Relaxed structures: Cs3TeO4F

In Cs3TeO4F, every Te atom was replaced by S or Se. Each began in the structure of Cs3TeO4F, and the atoms and the lattice relaxed within its symmetry.

Cs3TeO4F (P-43m), relaxed in PBEsol+D4 (our DFT code):
{"group": "P-43m", "cell": {"a": 6.091}, "sites": [["Cs", "3c", 0, 0.5, 0.5], ["F", "1b", 0.5, 0.5, 0.5], ["O", "4e", 0.1735, 0.1735, 0.1735], ["Te", "1a", 0, 0, 0]]}

Cs3SO4F (P-43m), relaxed in PBEsol+D4 (our DFT code):
{"group": "P-43m", "cell": {"a": 5.854}, "sites": [["Cs", "3c", 0, 0.5, 0.5], ["F", "1b", 0.5, 0.5, 0.5], ["O", "4e", 0.1474, 0.1474, 0.1474], ["S", "1a", 0, 0, 0]]}

Cs3SeO4F (P-43m), relaxed in PBEsol (VASP):
{"group": "P-43m", "cell": {"a": 6.012}, "sites": [["Cs", "3c", 0, 0.5, 0.5], ["F", "1b", 0.5, 0.5, 0.5], ["O", "4e", 0.1604, 0.1604, 0.1604], ["Se", "1a", 0, 0, 0]]}

Cs3SeO4F (P-43m), relaxed in r2SCAN (our DFT code):
{"group": "P-43m", "cell": {"a": 6.053}, "sites": [["Cs", "3c", 0, 0.5, 0.5], ["F", "1b", 0.5, 0.5, 0.5], ["O", "4e", 0.1574, 0.1574, 0.1574], ["Se", "1a", 0, 0, 0]]}

Cs3SeO4F (P-43m), relaxed in PBEsol+D4 (our DFT code):
{"group": "P-43m", "cell": {"a": 5.969}, "sites": [["Cs", "3c", 0, 0.5, 0.5], ["F", "1b", 0.5, 0.5, 0.5], ["O", "4e", 0.1606, 0.1606, 0.1606], ["Se", "1a", 0, 0, 0]]}

Cs3SeO4F (P-43m), held on the lattice of Cs3TeO4F, relaxed in HSE06 (our DFT code):
{"group": "P-43m", "cell": {"a": 6.222}, "sites": [["Cs", "3c", 0, 0.5, 0.5], ["F", "1b", 0.5, 0.5, 0.5], ["O", "4e", 0.1527, 0.1527, 0.1527], ["Se", "1a", 0, 0, 0]]}

Cs3SeO4F (P-43m), held on the lattice of Cs3TeO4F, relaxed in PBEsol (VASP):
{"group": "P-43m", "cell": {"a": 6.136}, "sites": [["Cs", "3c", 0, 0.5, 0.5], ["F", "1b", 0.5, 0.5, 0.5], ["O", "4e", 0.1575, 0.1575, 0.1575], ["Se", "1a", 0, 0, 0]]}

Cs3SeO4F (P-43m), held on the lattice of Cs3TeO4F, relaxed in r2SCAN (our DFT code):
{"group": "P-43m", "cell": {"a": 6.18}, "sites": [["Cs", "3c", 0, 0.5, 0.5], ["F", "1b", 0.5, 0.5, 0.5], ["O", "4e", 0.1546, 0.1546, 0.1546], ["Se", "1a", 0, 0, 0]]}

Cs3SeO4F (P-43m), held on the lattice of Cs3TeO4F, relaxed in PBEsol+D4 (our DFT code):
{"group": "P-43m", "cell": {"a": 6.091}, "sites": [["Cs", "3c", 0, 0.5, 0.5], ["F", "1b", 0.5, 0.5, 0.5], ["O", "4e", 0.1578, 0.1578, 0.1578], ["Se", "1a", 0, 0, 0]]}
